Relaxed surfaces of YHf3N4 (C2/m)

Miller indices refer to the conventional cell with roughly a = 10.8 Å, b = 3.3 Å, c = 5.6 Å, beta = 100.0°. A slab's termination, or an adsorbate's site, needn't be the most stable one. Unless it was free, the lattice is the bulk crystal's, which may come from another functional.

A (101) slab (15 Hf, 20 N and 5 Y atoms), relaxed in r2SCAN:
40
Lattice="3.2484 0 0 0 13.044 0 0 0 24.6658" pbc="T T F"
Y 1.624 11.429 7.648
N 0 0.188 7.717
N 0 6.488 7.673
N 0 9.622 7.698
N 0 3.304 7.755
Hf 1.624 1.714 7.863
Hf 1.624 4.894 7.923
Hf 1.624 8.103 7.877
N 1.624 1.626 9.951
N 1.624 8.283 10.016
Hf 0 9.842 9.999
N 1.624 11.44 10.004
Hf 0 13.03 10.019
Hf 0 3.267 10.089
N 1.624 4.797 10.076
Y 0 6.529 10.102
N 0 9.783 12.212
Y 1.624 1.643 12.333
Hf 1.624 8.165 12.333
Hf 1.624 11.408 12.299
N 0 12.931 12.289
N 0 3.398 12.377
Hf 1.624 4.922 12.367
N 0 6.546 12.454
Hf 0 0.019 14.577
Hf 0 3.299 14.646
N 1.624 8.047 14.65
Y 0 9.8 14.564
N 1.624 11.533 14.59
N 1.624 1.66 14.715
N 1.624 4.89 14.662
Hf 0 6.487 14.666
Hf 1.624 11.435 16.743
Hf 1.624 1.572 16.803
Hf 1.624 8.227 16.789
N 0 3.097 16.948
N 0 13.025 16.91
Y 1.624 4.901 17.018
N 0 6.707 16.968
N 0 9.841 16.993

A (31-1) slab (15 Hf, 20 N and 5 Y atoms), relaxed in r2SCAN:
40
Lattice="6.5141 0 0 -3.2525 6.5092 0 0 0 24.6737" pbc="T T F"
N 6.428 0.069 7.635
Y -1.629 4.89 7.647
N 0.08 3.212 7.747
N 3.185 3.2 7.726
N 3.321 0.063 7.754
Hf 4.889 1.608 7.846
Hf 1.636 1.665 7.899
Hf 1.623 4.883 7.9
N 4.829 1.679 9.944
N 1.698 1.677 10.039
Hf 3.277 3.294 10.037
N 1.583 4.841 10.043
Hf -0.005 3.262 10.054
N -1.561 4.834 10.057
Y -3.23 6.5 10.059
Hf -0.01 6.483 10.052
Hf 1.637 1.622 12.337
Y 4.894 1.622 12.337
N 0.075 3.296 12.33
N 3.202 3.306 12.259
Hf 1.626 4.889 12.3
N -0.053 6.457 12.344
Hf -1.604 4.864 12.373
N -3.18 6.448 12.415
N 1.576 1.567 14.635
Hf 0.032 3.271 14.622
Y 3.252 3.254 14.615
N -1.561 4.912 14.63
N 1.583 4.92 14.617
Hf 0.027 6.492 14.62
Hf 3.259 6.46 14.636
N 4.959 1.565 14.729
Hf 1.638 1.579 16.775
Hf 4.9 1.637 16.828
Hf -1.601 4.87 16.773
N 0.089 0.044 16.947
N 3.194 0.033 16.927
N -0.047 3.181 16.919
N 3.36 3.175 17.039
Y 1.651 4.863 17.027

A (201) slab (18 Hf, 24 N and 6 Y atoms), relaxed in r2SCAN:
48
Lattice="6.4967 0 0 1.6242 8.4739 0 0 0 25.9352" pbc="T T F"
Hf 1.632 1.858 7.85
N 0.121 0.542 8.243
N 3.132 0.546 8.24
Hf 6.508 7.694 8.663
Hf 3.252 7.492 8.767
N 4.902 6.134 8.995
N 1.597 6.171 9.048
Y 3.262 4.378 9.265
Y 6.506 4.443 9.256
N 1.623 2.699 9.832
N 4.877 2.785 9.98
Hf 3.305 1.32 10.342
Hf 6.442 1.329 10.332
N 3.253 8.099 10.732
N 6.498 8.135 10.692
Hf 1.618 6.54 11.254
Hf 4.885 6.542 11.259
N 3.243 5.038 11.637
N 6.505 5.024 11.603
Hf 1.623 3.46 11.989
Hf 4.875 3.517 12.09
N 3.247 2.008 12.503
N 6.497 2.001 12.501
Y 1.624 0.316 12.968
Y 4.873 0.316 12.968
N 1.626 7.098 13.432
N 4.872 7.105 13.434
Hf 6.495 5.588 13.846
Hf 3.25 5.645 13.946
N 1.629 4.067 14.298
N 4.864 4.082 14.332
Hf 3.255 2.565 14.681
Hf 6.484 2.564 14.677
N 1.62 1.006 15.203
N 4.871 0.97 15.243
Hf 1.567 7.786 15.594
Hf 4.927 7.777 15.603
N 6.492 6.32 15.955
N 3.249 6.406 16.103
Y 1.61 4.728 16.67
Y 4.863 4.662 16.68
N 3.275 2.934 16.887
N 6.467 2.972 16.94
Hf 1.62 1.614 17.168
Hf 4.861 1.412 17.272
N 0.116 0.086 17.696
N 3.127 0.09 17.693
Hf 3.241 7.248 18.086

A (001) slab (18 Hf, 24 N and 6 Y atoms), relaxed in r2SCAN:
48
Lattice="5.6431 0 0 -1.8699 6.2218 0 0 0 31.9759" pbc="T T F"
Y 0.235 0.066 7.624
N 1.095 1.932 8.518
N 0.059 5.208 8.55
Hf 1.728 3.923 9.019
Hf 2.852 0.876 9.156
N 2.855 5.919 9.701
N 3.704 2.822 9.838
Hf -0.039 1.707 10.402
Hf -1.014 4.743 10.363
N 0.97 3.696 11.002
N 1.936 0.576 11.052
Hf 1.918 5.658 11.767
Hf 2.805 2.543 11.85
N 4.608 1.387 12.476
N 3.68 4.493 12.463
Y 0.955 0.282 13.205
Y 0.013 3.399 13.184
N 1.986 2.293 13.965
N 1.053 5.404 13.976
Hf 3.792 1.137 14.593
Hf 2.851 4.251 14.608
N 4.702 3.111 15.36
N 3.769 6.218 15.358
Hf 0.957 1.984 15.988
Hf 0.022 5.095 15.988
N 2.855 0.856 16.616
N 1.918 3.971 16.618
Hf 3.766 2.83 17.383
Hf 2.836 5.938 17.368
N -0.072 1.674 18.011
N -1.009 4.785 18
Y 1.901 0.568 18.792
Y 0.959 3.685 18.771
N 2.949 2.581 19.5
N 2.008 5.696 19.513
Hf 4.752 1.424 20.125
Hf 3.769 4.531 20.209
N -0.022 3.391 20.924
N 0.944 0.271 20.974
Hf 1.953 2.26 21.574
Hf 1.058 5.446 21.613
N 3.854 1.145 22.138
N 2.833 4.27 22.274
Hf 4.705 3.092 22.82
Hf 0.186 0.044 22.957
N -0.015 4.981 23.426
N 0.819 2.035 23.458
Y 1.679 3.901 24.352
